Relaxed surfaces of Mn4P9O23H17 (P1)

Miller indices refer to the conventional cell with roughly a = 8.3 Å, b = 8.3 Å, c = 9.6 Å, alpha = 93.7°, beta = 93.7°, gamma = 79.4°. A slab's termination, or an adsorbate's site, needn't be the most stable one. Unless it was free, the lattice is the bulk crystal's, which may come from another functional.

A (001) slab (34 H, 8 Mn, 46 O and 18 P atoms), relaxed in r2SCAN+rVV10+U with the first 45 atoms held:
106
Lattice="8.3932 0 0 1.6097 8.2467 0 0 0 30.8091" pbc="T T F"
O 4.596 0.304 11.83
O 1.098 4.287 11.765
O 4.336 5.738 11.758
O 7.689 1.604 11.932
P 3.365 6.845 12.167
P 6.892 2.843 12.325
P 2.201 3.407 12.281
H 2.08 6.289 12.27
P 7.23 7.538 12.313
H 5.739 5.954 12.441
H 5.034 1.747 12.591
H 0.776 1.818 12.607
O 6.578 6.247 12.91
O 1.634 2.132 13.008
O 5.543 2.474 13.036
H 2.882 4.04 13.326
H 7.555 3.508 13.354
H 7.891 8.063 13.425
P 3.925 7.566 14.15
H 2.596 8.009 14.379
H 3.655 6.264 14.658
H 7.823 0.448 16.2
H 9.024 4.09 16.189
H 4.453 4.531 16.214
H 5.684 8.195 16.151
O 1.459 1.449 16.562
O 5.396 1.776 16.585
O 6.467 5.565 16.563
O 2.004 5.887 16.581
H 6.242 2.099 17.011
H 1.948 2.21 16.986
H 2.847 6.202 17.022
H 6.957 6.319 16.994
P 4.773 0.492 17.226
P 8.494 1.081 17.248
P 1.366 4.62 17.249
P 5.116 5.179 17.256
O 7.7 2.309 17.665
O 2.418 3.605 17.677
O 4.31 6.402 17.676
O 7.438 7.738 17.682
O 3.789 0.881 18.319
O 0.326 0.077 18.366
O 5.352 4.188 18.383
O 8.814 5.039 18.361
H 5.059 1.384 7.14
H 0.438 1.875 7.181
H 1.641 5.537 7.182
H 5.447 5.986 7.209
O 2.461 2.889 7.542
O 6.391 3.21 7.565
O 7.472 6.998 7.559
O 3.02 7.331 7.564
H 7.242 3.527 7.991
H 2.946 3.646 7.974
H 3.862 7.652 7.996
H 7.96 7.754 7.988
P 5.764 1.93 8.21
P 1.103 2.514 8.225
P 2.381 6.07 8.236
P 6.119 6.619 8.251
O 8.696 3.74 8.644
O 6.817 0.929 8.667
O 3.425 5.049 8.671
O 5.323 7.843 8.684
O 4.784 2.324 9.302
O 1.433 6.488 9.349
O 1.33 1.517 9.352
O 6.357 5.62 9.372
Mn 4.739 4.294 10.229
Mn 8.101 0.268 10.259
Mn 3.274 1.005 10.279
Mn 8.289 5.135 10.285
O 3.229 2.986 11.239
O 6.65 3.801 11.172
O 3.257 8.012 11.192
O 8.26 7.15 11.263
Mn 3.731 2.861 19.244
Mn 7.278 3.699 19.297
Mn 8.711 7.069 19.269
Mn 3.884 7.813 19.284
O 2.223 1.553 20.238
O 5.64 2.364 20.175
O 2.252 6.58 20.236
O 7.25 5.713 20.259
O 8.488 2.856 20.77
O 3.324 4.306 20.799
O 5.193 7.107 20.838
O 6.687 0.165 20.925
P 2.36 5.415 21.215
P 5.888 1.401 21.322
P 1.197 1.974 21.283
H 1.074 4.864 21.326
P 6.225 6.099 21.313
H 4.733 4.517 21.459
H 4.031 0.302 21.588
H 8.173 0.377 21.599
O 5.581 4.807 21.917
O 0.629 0.7 22.011
O 4.542 1.025 22.037
H 1.879 2.604 22.327
H 6.554 2.062 22.351
H 6.892 6.628 22.419
P 2.924 6.122 23.218
H 1.602 6.596 23.434
H 2.621 4.833 23.744
